Relaxed structures: P-3m1 HfSe2(0001) on Fd-3m Si(100)

6 cells of HfSe2(0001) on 5 of Si(100), with [11-20] along [011]; the film is strained by +2.3% and −1.6% in the plane and −0.2% along its normal. The learned potential PET-MAD placed the film on the substrate, for up to three pairs of terminations. DFT then relaxed up to 6 Å on each side of the interface, with the rest of the substrate held and the rest of the film rigid, and the same atoms of each slab alone.

The interface (10 H, 24 Hf, 48 Se and 85 Si atoms), relaxed in r2SCAN+rVV10:
167
Lattice="3.8403 0 0 0 19.2015 0 0 0 60.48" pbc="T T F"
H 1.923 1.659 6.837
H 1.923 5.5 6.837
H 1.923 9.34 6.837
H 1.923 13.18 6.837
H 1.923 17.021 6.837
H 1.915 3.691 7.987
H 1.915 7.531 7.987
H 1.915 11.371 7.987
H 1.915 15.211 7.987
H 1.915 19.052 7.987
Si 1.92 2.223 8.21
Si 1.92 6.063 8.21
Si 1.92 9.904 8.21
Si 1.92 13.744 8.21
Si 1.92 17.584 8.21
Si 3.839 1.895 9.502
Si 3.839 5.736 9.502
Si 3.839 9.576 9.502
Si 3.839 13.416 9.502
Si 3.839 17.257 9.502
Si 0 3.818 10.858
Si 0 7.658 10.858
Si 0 11.498 10.858
Si 0 15.339 10.858
Si 0 19.179 10.858
Si 1.92 0.002 12.214
Si 1.92 3.842 12.214
Si 1.92 7.683 12.214
Si 1.92 11.523 12.214
Si 1.92 15.363 12.214
Si 1.92 1.92 13.569
Si 1.92 5.76 13.569
Si 1.92 9.601 13.569
Si 1.92 13.441 13.569
Si 1.92 17.281 13.569
Si 0 1.92 14.926
Si 0 5.76 14.926
Si 0 9.601 14.926
Si 0 13.441 14.926
Si 0 17.281 14.926
Si 0 0 16.284
Si 0 3.84 16.284
Si 0 7.681 16.284
Si 0 11.521 16.284
Si 0 15.361 16.284
Si 1.92 0 17.642
Si 1.92 3.84 17.642
Si 1.92 7.681 17.642
Si 1.92 11.521 17.642
Si 1.92 15.361 17.642
Si 1.92 1.92 19
Si 1.92 5.76 19
Si 1.92 9.601 19
Si 1.92 13.441 19
Si 1.92 17.281 19
Si 0 1.92 20.357
Si 0 5.76 20.357
Si 0 9.601 20.357
Si 0 13.441 20.357
Si 0 17.281 20.357
Si 0 0 21.715
Si 0 3.84 21.715
Si 0 7.681 21.715
Si 0 11.521 21.715
Si 0 15.361 21.715
Si 1.92 0 23.073
Si 1.92 3.84 23.073
Si 1.92 7.681 23.073
Si 1.92 11.521 23.073
Si 1.92 15.361 23.073
Si 1.92 1.92 24.431
Si 1.92 5.76 24.431
Si 1.92 9.601 24.431
Si 1.92 13.441 24.431
Si 1.92 17.281 24.431
Si 0.004 1.932 25.803
Si 3.839 5.751 25.81
Si 0.001 9.605 25.784
Si 0.003 13.443 25.779
Si 0.001 17.277 25.778
Si 0.043 7.694 27.148
Si 0.009 11.529 27.133
Si 3.804 15.362 27.129
Si 0.087 19.189 27.129
Si 3.746 3.834 27.206
Si 1.974 7.704 28.517
Si 1.933 11.548 28.501
Si 1.875 15.367 28.497
Si 2.029 19.189 28.496
Si 1.797 3.84 28.611
Si 2.362 1.884 29.814
Si 2.274 5.798 29.84
Si 1.593 9.641 29.797
Si 2.381 13.469 29.766
Si 1.583 17.284 29.799
Se 2.962 16.709 31.947
Se 2.972 10.1 32.048
Se 1.141 13.39 31.973
Se 1.16 0.758 32.075
Se 1.13 6.871 32.21
Se 3.056 3.815 32.274
Hf 2.987 12.243 33.612
Hf 1.155 15.559 33.577
Hf 3.019 18.852 33.648
Hf 1.067 9.079 33.704
Hf 1.145 2.821 33.836
Hf 3.056 5.957 33.875
Se 3.039 14.514 35.056
Se 1.114 17.704 35.106
Se 1.105 11.345 35.159
Se 3.055 1.67 35.314
Se 2.998 8.189 35.299
Se 1.127 4.933 35.417
Se 1.12 0.708 38.324
Se 3.04 3.908 38.324
Se 1.12 7.108 38.324
Se 3.04 10.309 38.324
Se 1.12 13.509 38.324
Se 3.04 16.709 38.324
Hf 1.122 2.862 39.875
Hf 3.042 6.063 39.875
Hf 1.122 9.263 39.875
Hf 3.042 12.463 39.875
Hf 1.122 15.663 39.875
Hf 3.042 18.864 39.875
Se 3.041 1.813 41.425
Se 1.121 5.013 41.425
Se 3.041 8.213 41.425
Se 1.121 11.414 41.425
Se 3.041 14.614 41.425
Se 1.121 17.814 41.425
Se 1.12 0.708 44.504
Se 3.04 3.908 44.504
Se 1.12 7.108 44.504
Se 3.04 10.309 44.504
Se 1.12 13.509 44.504
Se 3.04 16.709 44.504
Hf 1.122 2.862 46.056
Hf 3.042 6.063 46.056
Hf 1.122 9.263 46.056
Hf 3.042 12.463 46.056
Hf 1.122 15.663 46.056
Hf 3.042 18.864 46.056
Se 3.041 1.813 47.605
Se 1.121 5.013 47.605
Se 3.041 8.213 47.605
Se 1.121 11.414 47.605
Se 3.041 14.614 47.605
Se 1.121 17.814 47.605
Se 1.117 0.768 50.702
Se 3.037 3.968 50.702
Se 1.117 7.169 50.702
Se 3.037 10.369 50.702
Se 1.117 13.569 50.702
Se 3.037 16.769 50.702
Hf 1.115 2.918 52.246
Hf 3.035 6.119 52.246
Hf 1.115 9.319 52.246
Hf 3.035 12.519 52.246
Hf 1.115 15.719 52.246
Hf 3.035 18.919 52.246
Se 3.036 1.878 53.792
Se 1.116 5.079 53.792
Se 3.036 8.279 53.792
Se 1.116 11.479 53.792
Se 3.036 14.679 53.792
Se 1.116 17.88 53.792

The strained slab of P-3m1 HfSe2(0001) alone (24 Hf and 48 Se atoms), relaxed in r2SCAN+rVV10:
72
Lattice="3.8403 0 0 0 19.2015 0 0 0 35.84" pbc="T T F"
Se 1.151 0.694 7.083
Se 3.071 3.894 7.082
Se 1.151 7.095 7.081
Se 3.071 10.296 7.081
Se 1.152 13.496 7.082
Se 3.071 16.695 7.083
Hf 1.151 2.849 8.635
Hf 3.071 6.049 8.634
Hf 1.151 9.25 8.634
Hf 3.072 12.45 8.635
Hf 1.151 15.65 8.636
Hf 3.071 18.85 8.636
Se 3.071 1.802 10.187
Se 1.151 5.003 10.186
Se 3.071 8.203 10.186
Se 1.152 11.403 10.187
Se 3.071 14.603 10.188
Se 1.151 17.803 10.188
Se 1.152 0.755 13.284
Se 3.072 3.956 13.284
Se 1.152 7.156 13.284
Se 3.072 10.356 13.284
Se 1.152 13.556 13.284
Se 3.072 16.757 13.284
Hf 1.154 2.91 14.836
Hf 3.074 6.11 14.836
Hf 1.154 9.31 14.836
Hf 3.074 12.511 14.836
Hf 1.154 15.711 14.836
Hf 3.074 18.911 14.836
Se 3.073 1.861 16.385
Se 1.153 5.061 16.385
Se 3.073 8.261 16.385
Se 1.153 11.461 16.385
Se 3.073 14.662 16.385
Se 1.153 17.862 16.385
Se 1.152 0.755 19.465
Se 3.072 3.956 19.465
Se 1.152 7.156 19.465
Se 3.072 10.356 19.465
Se 1.152 13.556 19.465
Se 3.072 16.757 19.465
Hf 1.154 2.91 21.016
Hf 3.074 6.11 21.016
Hf 1.154 9.31 21.016
Hf 3.074 12.511 21.016
Hf 1.154 15.711 21.016
Hf 3.074 18.911 21.016
Se 3.073 1.861 22.566
Se 1.153 5.061 22.566
Se 3.073 8.261 22.566
Se 1.153 11.461 22.566
Se 3.073 14.662 22.566
Se 1.153 17.862 22.566
Se 1.149 0.816 25.663
Se 3.069 4.016 25.663
Se 1.149 7.216 25.663
Se 3.069 10.417 25.663
Se 1.149 13.617 25.663
Se 3.069 16.817 25.663
Hf 1.147 2.966 27.206
Hf 3.067 6.166 27.206
Hf 1.147 9.367 27.206
Hf 3.067 12.567 27.206
Hf 1.147 15.767 27.206
Hf 3.067 18.967 27.206
Se 3.068 1.926 28.752
Se 1.148 5.126 28.752
Se 3.068 8.327 28.752
Se 1.148 11.527 28.752
Se 3.068 14.727 28.752
Se 1.148 17.927 28.752
